Relaxed crystal structures

CaCdI4 (P2/m), relaxed in r2SCAN+rVV10:
{"group": "P2/m", "cell": {"a": 7.555, "b": 4.339, "c": 6.955, "beta": 90.16}, "sites": [["Cd", "1a", 0, 0, 0], ["Ca", "1e", 0.5, 0.5, 0], ["I", "2n", 0.1564, 0.5, 0.2474], ["I", "2m", 0.3241, 0, 0.7428]]}

MgGeI4 (P2/m), relaxed in r2SCAN+rVV10:
{"group": "P2/m", "cell": {"a": 7.291, "b": 4.188, "c": 6.881, "beta": 89.81}, "sites": [["Ge", "1a", 0, 0, 0], ["Mg", "1e", 0.5, 0.5, 0], ["I", "2n", 0.1736, 0.5, 0.2499], ["I", "2m", 0.34, 0, 0.7555]]}

MgGeI4 (P21/m), relaxed in r2SCAN+rVV10:
{"group": "P2_1/m", "cell": {"a": 14.541, "b": 4.188, "c": 6.887, "beta": 89.84}, "sites": [["Ge", "2e", 0.1253, 0.25, 0.0002], ["Mg", "2e", 0.376, 0.75, 0.001], ["I", "2e", 0.2132, 0.75, 0.2497], ["I", "2e", 0.4588, 0.25, 0.2416], ["I", "2e", 0.7039, 0.75, 0.2434], ["I", "2e", 0.9577, 0.25, 0.2554]]}

CaGeI4 (P21/m), relaxed in r2SCAN+rVV10:
{"group": "P2_1/m", "cell": {"a": 15.102, "b": 4.338, "c": 6.932, "beta": 89.82}, "sites": [["Ge", "2e", 0.12, 0.25, -0.0017], ["Ca", "2e", 0.371, 0.75, -0.006], ["I", "2e", 0.1993, 0.75, 0.2461], ["I", "2e", 0.4562, 0.25, 0.2567], ["I", "2e", 0.7173, 0.75, 0.2617], ["I", "2e", 0.9602, 0.25, 0.2494]]}

CaGeI4 (P21/m), relaxed in optB88-vdW:
{"group": "P2_1/m", "cell": {"a": 15.17, "b": 4.365, "c": 6.934, "beta": 89.91}, "sites": [["Ge", "2e", 0.121, 0.25, -0.0021], ["Ca", "2e", 0.3715, 0.75, -0.0051], ["I", "2e", 0.2013, 0.75, 0.2498], ["I", "2e", 0.4565, 0.25, 0.2571], ["I", "2e", 0.7154, 0.75, 0.2627], ["I", "2e", 0.96, 0.25, 0.2537]]}

CaSnI4 (P21/m), relaxed in r2SCAN+rVV10:
{"group": "P2_1/m", "cell": {"a": 15.558, "b": 4.47, "c": 6.989, "beta": 89.82}, "sites": [["Sn", "2e", 0.1248, 0.25, 0.0001], ["Ca", "2e", 0.3755, 0.75, 0.001], ["I", "2e", 0.2115, 0.75, 0.2601], ["I", "2e", 0.4585, 0.25, 0.2539], ["I", "2e", 0.706, 0.75, 0.2546], ["I", "2e", 0.9577, 0.25, 0.2661]]}

SrGeI4 (P21/m), relaxed in r2SCAN+rVV10:
{"group": "P2_1/m", "cell": {"a": 15.631, "b": 4.447, "c": 6.936, "beta": 89.38}, "sites": [["Ge", "2e", 0.1151, 0.25, -0.0049], ["Sr", "2e", 0.3665, 0.75, -0.0173], ["I", "2e", 0.1894, 0.75, 0.239], ["I", "2e", 0.4527, 0.25, 0.2629], ["I", "2e", 0.7288, 0.75, 0.2777], ["I", "2e", 0.962, 0.25, 0.2475]]}

CaSiI4 (P21/m), relaxed in r2SCAN+rVV10:
{"group": "P2_1/m", "cell": {"a": 15.02, "b": 4.298, "c": 6.904, "beta": 89.7}, "sites": [["Si", "2e", 0.118, 0.25, 0.0003], ["Ca", "2e", 0.3701, 0.75, -0.0086], ["I", "2e", 0.196, 0.75, 0.2424], ["I", "2e", 0.4552, 0.25, 0.2579], ["I", "2e", 0.7203, 0.75, 0.2628], ["I", "2e", 0.9612, 0.25, 0.2442]]}
